Relaxed surfaces of PH4Br (P4/nmm)

Miller indices refer to the conventional cell with roughly a = 6.0 Å, c = 4.4 Å. A slab's termination, or an adsorbate's site, needn't be the most stable one. Unless it was free, the lattice is the bulk crystal's, which may come from another functional.

A (100) slab (4 Br, 16 H and 4 P atoms), relaxed in r2SCAN+rVV10:
24
Lattice="4.353 0 0 0 5.9214 0 0 0 25.0577" pbc="T T F"
H 3.709 1.48 6.936
P 0.059 1.48 8.146
Br 2.676 4.441 8.143
H 0.872 0.326 8.159
H 0.872 2.634 8.159
H 3.471 1.48 9.192
H 0.853 4.441 9.909
Br 1.679 1.48 11.003
H 3.53 3.305 11.041
P 0.002 4.441 11.032
H 3.53 5.577 11.041
H 0.805 4.441 12.185
H 3.548 1.48 12.872
H 0.823 0.344 14.016
P 4.351 1.48 14.025
H 0.823 2.616 14.016
Br 2.674 4.441 14.055
H 3.5 1.48 15.148
H 0.882 4.441 15.866
Br 1.677 1.48 16.915
H 3.481 3.287 16.899
P 4.294 4.441 16.911
H 3.481 5.595 16.899
H 0.644 4.441 18.121

A (111) slab (8 Br, 32 H and 8 P atoms), relaxed in r2SCAN+rVV10:
48
Lattice="7.3493 0 0 2.5783 6.8822 0 0 0 25.2564" pbc="T T F"
H 5.491 2.289 7.038
H 4.07 4.34 7.038
Br 2.575 1.785 7.852
H 5.499 0.277 8.066
H 7.373 1.65 8.122
H 2.189 5.053 8.066
H 4.132 6.325 8.122
P 5.962 1.606 8.161
P 3.596 5.02 8.161
Br 6.939 4.81 8.473
H 5.436 2.192 9.328
H 3.96 4.322 9.328
H 2.972 0.489 9.944
H 1.5 2.611 9.944
Br -0.001 -0.001 10.722
H 6.941 3.233 11.117
P 8.346 3.237 11.105
H 8.819 4.558 11.139
H 5.463 5.366 11.117
P 5.959 6.68 11.105
H 7.362 6.659 11.139
Br 4.384 3.039 11.425
H 2.899 0.446 12.254
H 1.434 2.558 12.254
H 6.257 0.807 13.003
H 2.951 5.577 13.003
Br 7.351 5.096 13.831
H 4.372 1.476 14.117
H 6.272 2.769 14.139
H 2.916 3.577 14.117
H 4.794 4.902 14.139
P 5.776 1.455 14.152
P 3.389 4.898 14.152
Br 1.808 1.253 14.534
H 6.185 0.764 15.312
H 2.885 5.524 15.312
H 7.775 3.813 15.928
H 6.298 5.943 15.928
Br 4.796 3.325 16.783
H 7.603 1.81 17.134
P 8.139 3.115 17.095
H 4.362 6.485 17.134
P 5.772 6.528 17.095
H 3.657 0.976 17.191
H 2.197 3.082 17.191
Br 9.159 6.349 17.405
H 7.665 3.795 18.218
H 6.243 5.846 18.218

A (211) slab (10 Br, 40 H and 10 P atoms), relaxed in r2SCAN+rVV10:
60
Lattice="7.3493 0 0 2.1927 9.1798 0 0 0 25.8076" pbc="T T F"
H 7.913 8.594 7.044
H 5.789 1.625 7.292
Br 2.74 0.192 7.686
H 6.294 6.71 7.72
H 0.246 0.379 7.917
P 6.183 0.424 7.889
H 4.387 6.431 8.917
P 5.794 6.474 9
H 5.559 0.322 9.143
H 2.871 2.044 9.213
Br 1.799 6.741 9.219
H 6.285 5.22 9.414
H 2.777 4.341 9.544
Br 7.272 2.836 9.821
H 1.517 0.125 9.922
H 6.181 7.503 9.878
P 3.246 3.116 10.062
H 4.654 3.159 10.099
P 3.192 9.089 11.216
H 9.138 9.087 11.211
Br 4.392 0.23 11.436
H 2.755 2.977 11.373
H 7.726 4.823 11.481
H 3.673 7.851 11.673
H 7.672 7.085 11.905
H 1.425 0.93 12.083
Br 4.771 5.539 12.066
H 6.256 2.822 12.16
P 8.158 5.844 12.345
H 2.213 5.851 12.346
H 4.365 2.59 13.461
P 5.77 2.597 13.462
H 7.671 5.619 13.647
Br 1.807 2.902 13.742
H 5.153 7.511 13.724
H 6.256 1.356 13.903
H 2.905 0.59 14.135
H 6.202 3.618 14.327
H 3.823 5.464 14.434
Br 2.186 8.211 14.371
P 5.578 8.532 14.592
H 6.982 8.534 14.597
H 1.924 5.282 15.708
P 3.332 5.325 15.746
H 0.397 0.938 15.93
H 5.061 8.316 15.886
Br 6.655 5.605 15.987
H 3.801 4.1 16.263
H 7.642 3.221 16.394
Br 4.779 1.7 16.588
H 3.707 6.397 16.595
H 8.369 8.119 16.665
P 0.784 1.967 16.808
H 2.191 2.01 16.891
P 7.745 8.017 17.918
H 6.332 8.062 17.891
H 7.633 1.731 18.087
Br 3.838 8.249 18.121
H 8.138 6.816 18.516
H 8.207 9.027 18.764

A (101) slab (6 Br, 24 H and 6 P atoms), relaxed in r2SCAN+rVV10:
36
Lattice="5.9214 0 0 0 7.3493 0 0 0 25.3453" pbc="T T F"
H 4.441 2.073 7.056
Br 4.441 4.909 8.024
H 4.441 0.175 8.298
P 4.441 1.59 8.369
H 3.276 2.053 9.027
H 5.606 2.053 9.027
H 0.322 5.676 9.401
H 2.638 5.676 9.401
H 1.48 0.232 9.939
P 1.48 6.177 10.051
Br 1.48 2.894 10.428
H 4.441 4.406 10.451
Br 4.441 0.032 11.368
H 1.48 5.897 11.429
H 4.441 2.58 11.828
P 4.441 3.985 11.802
H 3.304 4.472 12.471
H 5.578 4.472 12.471
H 0.344 1.07 12.875
H 2.617 1.07 12.875
P 1.48 1.557 13.543
H 1.48 2.962 13.518
H 4.441 6.994 13.916
Br 1.48 5.511 13.978
H 1.48 1.137 14.895
Br 4.441 2.649 14.917
P 4.441 6.715 15.294
H 4.441 5.311 15.406
H 3.283 7.215 15.945
H 5.599 7.215 15.945
H 0.315 3.489 16.318
H 2.646 3.489 16.318
P 1.48 3.952 16.977
H 1.48 5.367 17.048
Br 1.48 0.634 17.321
H 1.48 3.469 18.289

A (201) slab (10 Br, 40 H and 10 P atoms), relaxed in r2SCAN+rVV10:
60
Lattice="5.9214 0 0 0 10.529 0 0 0 26.7013" pbc="T T F"
H 4.441 6.517 7.047
Br 4.441 9.406 7.132
H 1.48 2.119 7.705
H 0.309 0.18 7.954
H 2.651 0.18 7.954
P 1.48 0.881 8.358
P 4.441 6.583 8.441
H 4.441 5.242 8.893
H 3.271 7.221 8.911
H 5.611 7.221 8.911
Br 4.441 2.583 9.379
H 4.441 9.931 9.452
H 1.48 1.161 9.733
Br 1.48 8.511 9.986
H 1.48 5.915 10.422
H 0.335 3.935 10.527
H 2.626 3.935 10.527
P 4.441 10.02 10.87
P 1.48 4.622 10.986
H 3.306 0.174 11.341
H 5.577 0.174 11.341
H 4.441 8.718 11.395
Br 4.441 6.097 11.838
H 4.441 2.969 11.934
Br 1.48 1.654 12.373
H 1.48 4.777 12.386
H 0.345 7.642 12.893
H 2.616 7.642 12.893
H 1.48 9.644 12.877
P 4.441 3.013 13.342
P 1.48 8.324 13.359
H 4.441 1.693 13.824
H 3.305 3.694 13.808
H 5.577 3.694 13.808
H 4.441 6.56 14.316
Br 4.441 9.683 14.329
H 1.48 8.368 14.768
Br 1.48 5.239 14.863
H 1.48 2.619 15.307
H 0.345 0.633 15.361
H 2.616 0.633 15.361
P 4.441 6.714 15.716
P 1.48 1.316 15.831
H 3.296 7.402 16.174
H 5.586 7.402 16.174
H 4.441 5.421 16.279
Br 4.441 2.825 16.716
H 4.441 10.176 16.968
H 1.48 1.406 17.249
Br 1.48 8.754 17.322
H 0.31 4.115 17.79
H 2.651 4.115 17.79
H 1.48 6.094 17.808
P 1.48 4.753 18.26
P 4.441 10.456 18.343
H 3.27 0.628 18.747
H 5.612 0.628 18.747
H 4.441 9.218 18.996
Br 1.48 1.93 19.569
H 1.48 4.819 19.654

A (221) slab (12 Br, 48 H and 12 P atoms), relaxed in r2SCAN+rVV10:
72
Lattice="8.3742 0 0 4.1871 9.6606 0 0 0 25.4985" pbc="T T F"
H 2.877 1.728 7.123
H 5.498 1.728 7.123
Br 8.374 5.121 7.435
H 7.213 3.067 7.765
H 9.536 3.067 7.765
P 2.013 2.003 8.193
P 6.361 2.003 8.193
H 1.316 0.797 8.479
H 7.058 0.797 8.479
H 2.831 5.767 8.733
H 5.543 5.767 8.733
Br 4.187 8.534 8.855
H 2.813 2.48 9.252
H 5.561 2.48 9.252
Br 8.374 9.401 9.299
H 7.165 7.203 9.454
H 9.583 7.203 9.454
P 6.349 6.115 9.814
P 10.4 6.115 9.814
H 7.093 4.991 10.193
H 9.655 4.991 10.193
Br 8.374 2.646 10.639
H 5.494 9.52 10.796
H 11.255 9.52 10.796
Br 4.187 3.64 10.941
H 2.855 6.503 10.879
H 5.519 6.503 10.879
H 2.901 1.363 11.524
H 5.474 1.363 11.524
P 2.106 0.263 11.882
P 6.268 0.263 11.882
H 7.11 8.846 12.265
H 9.638 8.846 12.265
H 7.078 3.851 12.54
H 9.671 3.851 12.54
Br 8.374 6.633 12.491
H 1.297 0.659 12.959
H 7.078 0.659 12.959
Br 4.187 7.537 13.007
H 2.923 5.324 13.234
H 5.451 5.324 13.234
P 2.106 4.246 13.617
P 6.268 4.246 13.617
H 2.901 3.146 13.974
H 5.474 3.146 13.974
Br 4.187 0.87 14.558
H 7.043 7.668 14.62
H 9.706 7.668 14.62
H 7.067 4.65 14.703
H 9.681 4.65 14.703
Br 8.374 1.864 14.86
H 5.468 9.18 15.306
H 11.28 9.18 15.306
P 6.212 8.055 15.685
P 10.536 8.055 15.685
H 5.396 6.967 16.045
H 11.352 6.967 16.045
H 2.813 2.03 16.246
H 5.561 2.03 16.246
Br 4.187 4.769 16.199
Br 8.374 5.637 16.643
H 7.018 8.403 16.766
H 9.73 8.403 16.766
H 7.058 3.712 17.019
H 9.69 3.712 17.019
P 2.013 2.506 17.305
P 6.361 2.506 17.305
H 1.161 1.443 17.734
H 7.213 1.443 17.734
Br 4.187 9.049 18.063
H 2.877 2.781 18.376
H 5.498 2.781 18.376

A (112) slab (12 Br, 48 H and 12 P atoms), relaxed in r2SCAN+rVV10:
72
Lattice="8.3742 0 0 0 9.438 0 0 0 26.3716" pbc="T T F"
Br 0 5.03 7.165
H 2.817 8.304 7.359
H 5.557 8.304 7.359
H 1.206 6.789 7.964
H 7.168 6.789 7.964
P 2.012 7.89 8.427
P 6.362 7.89 8.427
H 1.258 9.016 8.843
H 7.117 9.016 8.843
Br 4.187 0.933 9.042
H 1.18 4.26 9.126
H 7.194 4.26 9.126
H 2.869 7.5 9.48
H 5.505 7.5 9.48
Br 0 1.349 9.873
H 2.793 2.789 9.905
H 5.581 2.789 9.905
P 2.004 3.914 10.231
P 6.37 3.914 10.231
H 2.87 4.997 10.485
H 5.504 4.997 10.485
Br 0 6.71 10.765
H 2.896 0.618 11.152
H 5.478 0.618 11.152
H 1.271 3.709 11.414
H 7.103 3.709 11.414
Br 4.187 7.07 11.57
H 1.279 8.651 11.939
H 7.095 8.651 11.939
P 2.104 0.299 12.275
P 6.271 0.299 12.275
H 1.316 1.394 12.669
H 7.058 1.394 12.669
Br 4.187 2.916 12.769
H 1.266 6.382 13.011
H 7.109 6.382 13.011
H 2.922 9.379 13.36
H 5.453 9.379 13.36
Br 0 3.407 13.603
H 2.871 4.93 13.702
H 5.503 4.93 13.702
P 2.083 6.025 14.097
P 6.291 6.025 14.097
H 2.908 7.111 14.432
H 5.466 7.111 14.432
Br 0 8.692 14.801
H 2.916 2.615 14.957
H 5.458 2.615 14.957
H 1.291 5.706 15.22
H 7.083 5.706 15.22
Br 4.187 9.052 15.607
H 1.317 1.327 15.887
H 7.057 1.327 15.887
P 2.183 2.409 16.14
P 6.191 2.409 16.14
H 1.394 3.535 16.466
H 6.98 3.535 16.466
Br 4.187 4.974 16.499
H 1.318 8.262 16.892
H 7.056 8.262 16.892
H 3.007 2.063 17.246
H 5.367 2.063 17.246
Br 0 5.39 17.329
H 2.929 6.745 17.529
H 5.445 6.745 17.529
P 2.175 7.872 17.944
P 6.199 7.872 17.944
H 2.981 8.972 18.408
H 5.393 8.972 18.408
H 1.37 7.458 19.013
H 7.004 7.458 19.013
Br 4.187 1.294 19.206

A (102) slab (12 Br, 48 H and 12 P atoms), relaxed in r2SCAN+rVV10:
72
Lattice="5.9214 0 0 0 12.6176 0 0 0 28.1144" pbc="T T F"
Br 4.441 9.324 7.291
H 4.441 1.156 7.431
H 4.441 11.584 8.108
P 4.441 0.325 8.556
H 0.308 9.746 8.652
H 2.653 9.746 8.652
Br 4.441 3.546 9.197
H 4.441 8.034 9.237
H 3.289 0.606 9.323
H 5.593 0.606 9.323
P 1.48 10.013 9.437
H 1.48 11.354 9.873
H 4.441 5.832 10.009
P 4.441 7.2 10.406
H 1.48 9.224 10.607
H 0.322 3.926 10.727
H 2.638 3.926 10.727
Br 1.48 0.979 10.997
Br 4.441 10.605 11.072
H 3.308 7.467 11.204
H 5.574 7.467 11.204
H 4.441 2.395 11.394
P 1.48 4.234 11.487
H 1.48 5.617 11.755
H 4.441 0.268 12.236
P 4.441 1.631 12.584
H 1.48 3.592 12.739
H 0.34 11.178 12.798
H 2.62 11.178 12.798
Br 1.48 8.082 12.866
Br 4.441 4.999 13.06
H 3.304 1.92 13.361
H 5.578 1.92 13.361
H 4.441 9.491 13.389
P 1.48 11.448 13.577
H 1.48 0.174 13.996
H 4.441 7.335 14.118
P 4.441 8.678 14.538
H 1.48 10.635 14.726
H 0.344 5.589 14.754
H 2.617 5.589 14.754
Br 1.48 2.51 15.054
Br 4.441 12.044 15.249
H 3.301 8.949 15.316
H 5.581 8.949 15.316
H 4.441 3.917 15.376
P 1.48 5.878 15.53
H 1.48 7.24 15.878
H 4.441 1.892 16.359
P 4.441 3.275 16.627
H 1.48 5.114 16.721
H 0.347 0.042 16.91
H 2.613 0.042 16.91
Br 1.48 9.522 17.042
Br 4.441 6.53 17.117
H 3.283 3.583 17.387
H 5.599 3.583 17.387
H 4.441 10.902 17.507
P 1.48 0.309 17.709
H 1.48 1.677 18.105
H 4.441 8.772 18.241
P 4.441 10.114 18.678
H 0.328 6.903 18.792
H 2.633 6.903 18.792
Br 1.48 3.963 18.917
H 1.48 12.093 18.877
H 3.268 10.381 19.462
H 5.614 10.381 19.462
P 1.48 7.184 19.558
H 1.48 8.542 20.007
H 1.48 6.353 20.683
Br 1.48 10.802 20.824

A (110) slab (12 Br, 48 H and 12 P atoms), relaxed in r2SCAN+rVV10:
72
Lattice="8.3742 0 0 0 8.7061 0 0 0 26.4613" pbc="T T F"
Br 4.187 1.8 7.237
Br 0 6.906 7.237
H 1.291 0.786 8.162
H 7.083 0.786 8.162
H 2.951 3.534 8.246
H 5.423 3.534 8.246
H 1.236 5.172 8.246
H 7.138 5.172 8.246
H 2.896 7.92 8.162
H 5.478 7.92 8.162
P 2.094 0 8.982
P 6.281 0 8.982
P 2.094 4.353 9.05
P 6.281 4.353 9.05
H 2.889 0.833 9.784
H 5.485 0.833 9.784
H 1.298 7.873 9.784
H 7.077 7.873 9.784
H 1.334 3.49 9.863
H 7.04 3.49 9.863
H 2.853 5.216 9.863
H 5.521 5.216 9.863
Br 0 1.691 11.068
Br 4.187 7.015 11.068
Br 4.187 2.697 11.195
Br 0 6.009 11.195
H 2.905 0.822 12.389
H 5.469 0.822 12.389
H 1.282 7.884 12.389
H 7.092 7.884 12.389
H 1.297 3.526 12.462
H 7.077 3.526 12.462
H 2.89 5.18 12.462
H 5.484 5.18 12.462
P 2.094 0 13.192
P 6.281 0 13.192
P 2.094 4.353 13.269
P 6.281 4.353 13.269
H 1.297 0.827 13.999
H 7.077 0.827 13.999
H 2.89 7.879 13.999
H 5.484 7.879 13.999
H 2.905 3.531 14.072
H 5.469 3.531 14.072
H 1.282 5.176 14.072
H 7.092 5.176 14.072
Br 4.187 1.656 15.266
Br 0 7.05 15.266
Br 0 2.662 15.394
Br 4.187 6.044 15.394
H 1.334 0.863 16.598
H 7.04 0.863 16.598
H 2.853 7.843 16.598
H 5.521 7.843 16.598
H 2.889 3.52 16.677
H 5.485 3.52 16.677
H 1.298 5.186 16.677
H 7.077 5.186 16.677
P 2.094 0 17.412
P 6.281 0 17.412
P 2.094 4.353 17.479
P 6.281 4.353 17.479
H 2.951 0.819 18.215
H 5.423 0.819 18.215
H 1.236 7.887 18.215
H 7.138 7.887 18.215
H 1.291 3.567 18.299
H 7.083 3.567 18.299
H 2.896 5.139 18.299
H 5.478 5.139 18.299
Br 4.187 2.553 19.224
Br 0 6.153 19.224
